Relaxed structures: amorphous Si71B13Al8Y8 oxynitride with 40% N

A learned potential made each cell by melting and quenching, and DFT then relaxed it at 0 K.

A cell of the glass, with its volume free (Al3B5N25O37Si29Y3), relaxed in r2SCAN+rVV10:
102
Lattice="10.9408 0 0 0 10.9408 0 0 0 10.9408" pbc="T T T"
O 3.908 3.477 0.007
N 4.691 0.797 0.141
Si 5.335 2.399 0.055
Al 2.098 3.282 0.202
B 0.173 5.393 0.152
O 10.611 6.659 0.291
Si 9.093 7.217 0.536
Si 3.129 0.339 0.715
N 1.389 4.921 0.716
O 5.103 9.118 0.79
O 9.947 2.754 1.162
O 2.507 1.769 1.291
N 5.796 3.367 1.453
Si 4.327 4.212 1.532
N 3.995 5.877 1.655
B 4.376 9.146 1.928
Si 2.307 5.483 2.023
O 9.003 7.407 2.122
N 3.351 10.204 2.08
N 2.9 3.892 2.573
O 6.443 5.735 2.587
Si 9.577 2.412 2.701
Si 6.748 4.047 2.766
Si 2.769 2.236 2.927
Si 5.018 6.556 2.877
O 1.664 6.684 2.855
O 4.66 8.17 2.876
N 8.176 3.258 3.071
O 9.926 0.841 3.217
B 9.546 6.849 3.254
O 4.244 1.825 3.457
N 1.736 1.07 3.587
Si 2.566 10.482 3.608
O 9.183 5.646 3.691
O 1.632 9.199 3.87
N 10.675 3.035 3.974
Si 1.197 7.662 4.08
N 5.788 3.859 4.193
N 10.447 7.606 4.161
Si 0.187 1.413 4.253
Al 9.225 4.084 4.47
N 4.681 6.16 4.555
Si 5.208 2.306 4.712
O 6.324 1.094 4.905
O 3.568 10.64 4.864
B 5.478 5.026 5.003
N 2.064 7.052 5.483
Si 3.802 7.062 5.746
Si 9.823 7.154 5.683
O 0.406 0.763 5.768
O 10.725 5.728 6.047
N 8.149 7.072 6.019
O 4.333 8.539 6.032
N 8.532 4.111 6.136
N 4.516 2.705 6.19
O 7.547 9.774 6.163
Si 6.691 0.217 6.257
O 6.057 5.171 6.278
Si 3.932 10.075 6.327
O 2.14 4.432 6.369
Si 7.691 5.521 6.54
Si 1.374 5.859 6.518
N 10.048 8.367 6.875
O 5.251 10.773 6.916
Si 3.181 3.289 6.967
Si 1.399 0.674 7.067
Si 8.291 8.615 7.135
O 3.913 6.367 7.216
O 7.351 1.305 7.279
O 2.106 2.119 7.319
N 2.592 10.376 7.374
Y 6.384 3.258 7.631
Y 9.924 4.472 7.996
Al 0.369 8.097 8.044
N 1.01 6.307 8.145
N 7.828 5.237 8.243
O 0.399 0.384 8.317
O 3.939 4.04 8.294
O 8.774 9.885 8.408
Si 4.167 5.648 8.641
N 7.391 7.914 8.572
B 2.012 6.959 9.033
N 1.793 8.378 9.108
Si 2.72 9.797 9.062
Y 8.247 0.915 9.246
O 9.259 2.8 9.214
Si 7.164 6.367 9.271
O 5.58 5.87 9.372
O 4.307 9.639 9.379
O 3.044 6.274 9.617
Si 7.948 9.123 9.626
O 6.336 2.473 9.745
Si 0.699 0.82 9.87
N 0.971 2.496 10.026
N 6.95 10.312 10.217
O 10.335 4.551 10.328
N 2.105 10.856 10.325
O 10.15 0.81 10.523
Si 10.288 2.825 10.519
Si 5.357 10.212 10.527
O 9.057 8.641 10.717
O 7.857 6.374 10.777

A cell of the glass, with its volume free (Al3B5N24O36Si27Y4), relaxed in r2SCAN+rVV10:
99
Lattice="11.0531 0 0 0 11.0531 0 0 0 11.0531" pbc="T T T"
N 9.804 2.767 0.126
O 8.289 5.101 0.156
Si 0.13 1.8 0.285
O 3.349 0.601 0.535
O 10.809 5.416 0.471
Si 0.243 6.963 0.573
O 4.093 8.124 0.577
Si 9.589 4.395 0.784
O 1.854 6.86 0.793
O 8.509 0.669 1.279
Si 2.845 7.847 1.596
O 10.612 7.898 1.681
O 0.402 1.178 1.788
Y 0.094 9.904 2.018
N 2.289 9.313 2.271
O 9.452 4.146 2.377
Y 4.225 0.422 2.456
Si 8.154 0.582 2.838
O 6.602 0.328 3.147
N 3.269 7.017 3.102
O 9.135 10.384 3.229
Si 1.026 1.581 3.284
N 2.638 1.828 3.347
O 8.657 1.934 3.626
B 3.241 5.791 3.607
Si 9.643 3.258 3.727
O 0.143 2.803 3.806
O 7.177 5.167 3.914
Al 2.93 8.723 3.902
O 0.617 0.152 3.992
O 4.956 2.183 3.967
N 8.688 7.665 4.13
B 9.886 7.012 4.242
O 6.048 7.642 4.161
N 3.174 4.624 4.272
Si 3.527 2.85 4.372
Si 7.317 6.687 4.531
N 4.534 9.562 4.496
N 10.949 6.352 4.58
Al 8.949 9.433 4.675
B 5.463 8.581 4.959
N 9.388 4.106 5.167
Y 6.145 0.971 5.312
Si 7.685 4.459 5.367
N 2.299 9.589 5.37
Si 0.864 10.51 5.504
O 7.58 10.12 5.623
B 3.639 10.169 5.565
N 10.424 9.722 5.697
Si 10.625 5.21 5.792
N 6.872 3.119 5.932
Si 2.627 4.575 5.995
N 3.181 2.947 6.089
N 7.494 6.016 6.149
O 1.022 4.59 6.229
O 5.776 8.481 6.342
N 4.16 0.088 6.501
O 3.34 5.896 6.712
N 1.232 0.516 6.772
Si 7.186 9.103 6.86
Al 2.872 1.388 7.022
O 9.935 5.757 7.185
N 8.618 8.265 7.222
Si 10.103 9.166 7.254
Si 8.519 6.518 7.427
O 7.079 1.103 7.539
Si 6.911 2.77 7.533
O 0.151 8.046 7.588
Si 3.421 6.384 8.305
O 6.754 9.779 8.256
Si 1.192 10.952 8.349
N 10.494 10.409 8.469
N 5.62 2.989 8.598
O 8.059 3.355 8.623
Y 4.258 10.06 8.577
O 1.933 6.762 8.775
Si 7.003 0.198 8.935
N 2.56 0.92 8.912
O 7.971 6.216 8.906
N 4.446 7.602 8.933
Si 1.014 8.03 8.924
O 1.9 9.465 8.871
O 3.527 4.928 9.001
B 9.854 0.012 9.536
Si 4.64 3.97 9.567
O 5.626 0.253 9.742
N 8.507 0.476 9.745
Si 6.883 3.472 9.775
O 0.093 7.859 10.241
N 5.984 4.825 10.262
Si 7.222 6.045 10.359
Si 2.906 1.658 10.461
Si 5.102 7.598 10.476
O 10.793 0.365 10.59
O 3.919 2.921 10.554
O 1.481 2.427 10.823
O 7.13 2.464 11.015
N 6.633 7.462 10.961
Si 8.494 1.621 11.051

A cell of the glass, with its volume free (Al3B5N23O36Si27Y3), relaxed in r2SCAN+rVV10:
97
Lattice="10.6877 0 0 0 10.6877 0 0 0 10.6877" pbc="T T T"
B 3.624 3.903 0.053
B 5.909 3.885 0.109
O 4.223 9.684 0.105
O 0.536 3.129 0.187
Si 10.631 4.66 0.17
Si 3.933 0.538 0.434
Si 1.699 7.239 0.378
N 2.162 0.83 0.569
Si 1.78 2.438 1.058
N 3.338 3.174 1.242
O 10.544 10.539 1.21
N 6.038 2.944 1.335
Al 8.998 0.673 1.605
O 10.451 4.885 1.839
O 0.958 7.459 1.837
N 4.441 0.805 2.025
O 9.052 2.566 2.119
Si 4.553 2.445 2.268
O 1.034 2.625 2.517
Al 7.403 3.401 2.575
Si 10.344 3.42 2.727
O 7.377 5.102 2.666
Al 10.636 6.445 2.865
B 4.618 10.225 2.854
Y 1.173 9.891 3.036
N 3.347 9.498 3.134
O 8.822 10.491 3.082
N 5.896 9.884 3.257
O 9.065 6.93 3.377
O 4.348 2.908 3.781
Si 7.668 6.223 3.795
O 7.052 2.489 3.932
O 6.524 7.313 4.079
O 10.019 4.01 4.155
O 3.66 6.741 4.237
O 0.968 0.908 4.309
O 0.829 6.01 4.259
Si 3.454 8.306 4.33
Si 6.187 8.867 4.502
Si 8.763 10.274 4.671
O 1.842 8.455 4.935
O 10.227 9.497 4.958
O 7.69 5.385 5.238
Si 0.106 5.003 5.332
O 8.579 1.028 5.41
Si 7.131 1.826 5.39
Si 4.507 2.439 5.364
O 4.682 8.799 5.43
N 7.557 9.362 5.503
Si 1.558 1.164 5.741
O 3.124 1.588 5.736
N 5.613 1.226 5.807
Y 3.222 5.421 5.874
O 1.397 4.318 5.999
Si 0.756 9.067 5.991
O 4.54 3.835 6.132
O 9.925 6.195 6.247
O 9.683 3.9 6.414
Si 8.082 4.401 6.419
O 7.32 3.023 6.479
N 1.622 10.321 6.674
B 9.689 7.302 6.962
Y 4.266 10.551 7.035
N 0.801 1.88 7.107
O 0.047 8.19 7.15
Si 7.64 9.341 7.241
Si 10.519 3.119 7.604
N 8.356 7.71 7.574
N 6.102 9.353 7.876
N 7.853 5.036 8.009
O 8.499 10.542 7.974
Si 1.319 0.574 8.113
N 3.146 5.791 8.211
Si 7.277 6.579 8.177
O 0.537 4.329 8.434
B 5.33 8.341 8.369
O 3.921 8.625 8.457
N 9.225 2.541 8.623
O 2.812 0.541 8.717
N 5.732 6.952 8.768
Si 1.904 4.999 9.003
Si 9.094 0.863 9.134
Si 8.264 3.841 9.206
N 0.079 0.32 9.289
Si 4.299 6.079 9.461
O 2.678 3.748 9.758
N 6.853 3.295 9.877
Si 3.296 8.68 9.985
O 5.137 1.242 10.17
O 9.117 4.71 10.315
N 1.041 5.839 10.323
N 1.63 8.88 10.389
N 4.804 4.72 10.472
N 8.092 0.869 10.641
N 3.406 7.1 10.603
Si 6.613 1.777 10.656
Si 0.924 10.441 10.652

A cell of the glass, with its volume free (Al3B5N25O37Si29Y3), relaxed in r2SCAN+rVV10:
102
Lattice="10.6788 0 0 0 10.6788 0 0 0 10.6788" pbc="T T T"
N 3.43 10.034 0.043
O 9.18 1.789 0.328
O 3.008 7.222 0.28
Si 2.481 8.733 0.382
Si 10.177 0.581 0.535
O 1.105 0.862 0.493
O 3.694 1.854 0.737
N 7.535 8.886 0.682
O 4.924 5.089 0.826
O 0.811 5.733 0.792
Y 5.536 10.373 0.928
O 6.724 1.643 1.001
Si 6.519 7.477 1.017
O 1.65 9.096 1.683
O 5.256 7.987 2.029
N 10.047 7.909 2.089
Si 8.424 8.364 2.148
N 9.951 10.602 2.123
O 7.118 4.274 2.199
Si 0.107 6.344 2.194
N 7.556 6.845 2.197
Si 4.018 1.841 2.332
Si 6.859 2.516 2.337
Si 5.361 4.63 2.297
O 9.703 5.21 2.605
Si 0.324 9.296 2.559
N 5.199 3.002 2.741
O 4.679 0.462 2.796
O 2.582 2.181 2.983
Si 8.15 5.457 2.979
Si 8.811 0.273 3.372
O 1.183 6.556 3.388
N 7.871 9.477 3.355
N 7.906 1.824 3.459
N 4.848 5.62 3.586
Si 4.809 7.415 3.573
O 3.292 7.866 3.793
N 0.881 9.285 4.133
B 2.37 2.736 4.188
Si 1.739 7.825 4.286
N 7.877 5.39 4.595
B 8.607 1.85 4.809
Si 7.017 9.204 4.844
N 9.446 0.715 4.89
O 1.228 2.394 4.885
N 5.76 8.014 4.877
N 3.161 3.572 5.03
Si 4.457 4.669 5.033
O 6.378 10.585 5.309
Si 7.474 4.12 5.442
O 5.859 3.771 5.513
Y 0.775 0.232 5.731
Y 5.131 1.484 5.722
N 8.444 2.813 5.881
O 1.638 7.568 5.895
O 8.122 8.721 5.92
O 0.699 4.79 6.047
Si 1.604 3.471 6.204
B 5.118 8.058 6.231
O 4.16 5.582 6.309
O 3.899 8.705 6.294
O 3.114 0.863 6.393
O 9.556 6.81 6.941
Si 2.522 8.255 7.07
Si 8.927 8.227 7.187
N 0.437 2.304 7.262
Al 10.498 5.482 7.337
Si 9.412 2.58 7.352
N 5.537 7.374 7.469
O 10.183 9.252 7.471
O 2.448 3.655 7.649
O 5.937 1.537 7.667
Si 4.247 6.234 7.797
N 1.863 9.736 7.803
Si 3.143 0.269 7.915
O 9.293 4.179 7.911
N 2.846 7.05 8.165
O 7.322 5.635 8.274
O 4.636 10.401 8.34
O 8.753 1.603 8.379
B 5.851 0.454 8.455
Si 1.506 2.698 8.603
Si 6.744 7.111 8.623
N 7.98 8.287 8.632
Si 0.37 9.478 8.851
N 2.507 1.391 9.047
O 0.609 5.745 8.962
O 4.529 5.278 9.121
Si 8.144 4.564 9.209
N 6.836 0.092 9.53
O 7.142 3.38 9.552
Al 1.906 6.734 9.666
Si 8.065 9.56 9.784
Al 7.768 1.785 9.9
O 0.832 3.445 9.909
O 1.136 8.403 9.889
N 9.804 10.076 9.939
N 6.022 6.846 10.221
Si 10.676 4.847 10.285
B 5.117 5.713 10.279
N 9.082 5.08 10.447
Si 2.646 0.849 10.646

A cell of the glass, with its volume free (Al4B5N24O36Si27Y3), relaxed in r2SCAN+rVV10:
99
Lattice="10.6066 0 0 0 10.6066 0 0 0 10.6066" pbc="T T T"
O 5.45 4.677 0.034
Si 4.128 9.662 0.136
O 3.083 0.259 0.318
N 5.739 10.428 0.352
B 9.062 6.665 0.533
Si 3.334 1.817 0.643
N 10.473 7.071 0.721
N 10.066 9.966 0.794
B 6.037 1.154 1.006
Si 0.542 8.644 0.994
N 4.97 2.136 1.119
O 7.294 1.436 1.364
Si 5.281 3.821 1.401
N 4.207 8.486 1.357
Al 6.07 8.531 1.427
O 2.194 2.112 1.729
N 8.193 6.469 1.672
O 3.866 4.259 2.111
Y 9.064 0.947 2.355
O 9.273 3.976 2.543
Si 7.953 4.998 2.513
O 2.561 6.512 2.491
N 1.392 8.855 2.488
N 6.444 4.293 2.552
Si 3.028 8.097 2.571
Si 2.889 5.093 3.137
N 6.75 8.29 3.13
Si 8.193 7.367 3.184
Si 1.916 2.341 3.301
O 0.223 2.105 3.423
N 1.553 4.082 3.437
Si 10.51 3.738 3.612
O 9.65 7.967 3.611
Si 0.343 8.995 3.835
O 8.149 5.846 4.008
O 5.316 10.439 4.008
Al 5.386 4.265 4.124
N 3.837 8.299 4.074
O 10.042 10.338 4.198
N 7.887 0.993 4.261
O 2.857 1.591 4.329
O 5.359 2.514 4.346
Si 5.511 8.856 4.295
O 3.855 5.118 4.451
O 1.366 9.051 5.046
Al 4.343 0.821 5.116
Si 6.717 1.9 5.056
O 9.864 4.078 5.065
Si 8.933 0.273 5.347
O 6.174 5.161 5.393
Si 2.906 8.729 5.494
Al 7.866 4.814 5.611
N 5.906 8.221 5.843
O 7.468 3.101 5.894
O 8.452 9.378 6.155
O 5.919 1.122 6.261
N 3.633 10.079 6.255
Y 4.608 6.271 6.42
O 1.031 5.393 6.478
N 2.741 7.389 6.477
Si 10.311 4.501 6.637
O 10.534 7.7 6.642
N 9.171 1.141 6.74
Si 6.966 8.777 6.944
N 8.881 5.294 7.05
Si 1.306 6.866 7.086
O 1.122 0.562 7.204
Si 9.413 8.54 7.404
Si 10.525 1.578 7.597
N 0.122 3.249 7.659
N 7.983 7.72 7.834
B 0.912 10.017 7.944
Si 3.523 10.073 7.933
Y 7.338 1.897 7.952
O 6.527 9.861 8.135
O 3.951 1.024 8.315
O 4.054 5.317 8.285
N 2.02 9.289 8.312
O 6.576 5.436 8.393
Si 8.095 6.061 8.351
N 10.182 9.603 8.475
O 5.255 2.998 8.619
N 1.206 6.905 8.837
B 4.086 2.231 8.889
Si 5.276 4.663 9.035
O 4.291 9.202 9.168
Si 10.063 3.23 9.295
O 8.446 3.303 9.258
B 1.721 8.198 9.253
N 10.403 1.512 9.396
O 8.099 0.188 9.7
O 3.196 2.672 9.85
N 8.995 6.152 9.782
Si 6.838 9.743 9.779
Si 0.144 6.074 9.927
Si 9.748 10.599 9.858
O 0.311 4.425 10.078
O 6.992 8.311 10.517
O 1.828 8.549 10.567

A cell of the glass, with its volume free (Al3B5N25O37Si29Y3), relaxed in r2SCAN+rVV10:
102
Lattice="10.6901 0 0 0 10.6901 0 0 0 10.6901" pbc="T T T"
Si 2.26 5.833 0.026
N 5.134 4.576 0.127
N 0.598 5.273 0.1
N 3.26 9.98 0.236
Si 6.799 4.238 0.322
O 5.153 8.049 0.35
Si 2.981 0.996 0.536
O 7.808 5.436 0.562
N 10.422 0.275 0.714
O 3.896 2.35 0.718
Si 0.105 9.204 0.818
B 0.731 4.274 0.991
N 9.522 8.16 1.036
Si 9.118 1.268 1.115
Si 3.832 3.997 1.128
O 5.96 0.277 1.341
O 3.003 5.494 1.424
O 6.686 3.109 1.529
O 9.354 2.827 1.562
O 1.233 3.342 1.69
Si 5.548 8.302 1.896
Si 2.805 9.584 1.942
B 7.048 10.423 1.931
N 1.289 8.826 2.089
N 7.126 9.032 2.205
N 2.801 0.649 2.27
O 5.653 6.737 2.305
N 8.052 0.775 2.456
Si 8.706 8.346 2.5
Al 4.689 0.297 2.578
N 4.286 9.167 2.669
O 3.837 3.77 2.831
Si 6.89 2.2 2.858
Si 9.4 3.195 3.176
O 10.1 4.649 3.201
O 8.553 6.903 3.258
Y 1.862 2.361 3.542
N 5.556 1.463 3.619
N 9.713 9.343 3.552
O 10.333 1.897 3.701
Si 0.582 8.613 3.707
B 3.379 4.704 3.788
Si 5.492 6.483 3.858
Al 9.281 0.362 4.005
N 7.876 3.12 3.992
O 3.953 5.922 4.131
Si 9.58 5.962 4.061
O 0.269 6.923 4.134
O 6.633 5.511 4.284
O 2.268 4.378 4.498
O 5.769 7.904 4.582
N 1.683 8.968 4.878
Si 5.121 2.053 5.12
O 5.522 3.577 5.165
Si 7.182 4.335 5.204
O 3.442 1.79 5.374
N 8.93 5.243 5.482
Y 1.929 6.509 5.658
N 8.966 0.687 5.801
O 4.049 9.21 6.037
Si 5.28 8.207 6.073
O 6.034 1.23 6.214
O 0.823 1.948 6.223
Si 2.429 9.277 6.34
O 4.851 6.671 6.587
Si 7.543 1.044 6.698
Si 2.413 1.591 6.675
B 9.641 5.334 6.728
O 0.348 5.539 6.799
Si 10.055 1.502 6.91
N 6.831 4.549 6.932
O 6.521 8.714 6.97
O 2.284 0.056 7.072
N 1.963 8.067 7.398
N 8.516 2.38 7.572
Si 5.731 5.676 7.558
O 2.95 2.553 7.83
O 7.408 0.265 8.14
Si 7.909 3.969 8.104
N 9.122 5.12 8.117
O 4.605 4.841 8.348
N 10.194 0.796 8.508
O 6.46 6.702 8.617
Si 6.359 8.397 8.585
O 0.679 3.53 8.655
Al 0.144 5.191 8.738
O 4.779 8.857 8.787
Si 8.55 1.11 8.925
Si 1.352 8.011 8.95
O 0.106 6.966 9.008
Si 2.079 2.972 9.172
O 7.206 3.615 9.518
O 7.572 8.758 9.525
B 4.352 4.572 9.637
Si 0.535 0.345 9.816
N 0.76 9.345 9.867
N 1.839 1.483 10.029
N 2.927 4.285 9.967
Y 8.669 6.961 10.02
N 2.637 7.346 10.01
Si 3.918 8.585 10.154
O 8.216 1.349 10.45
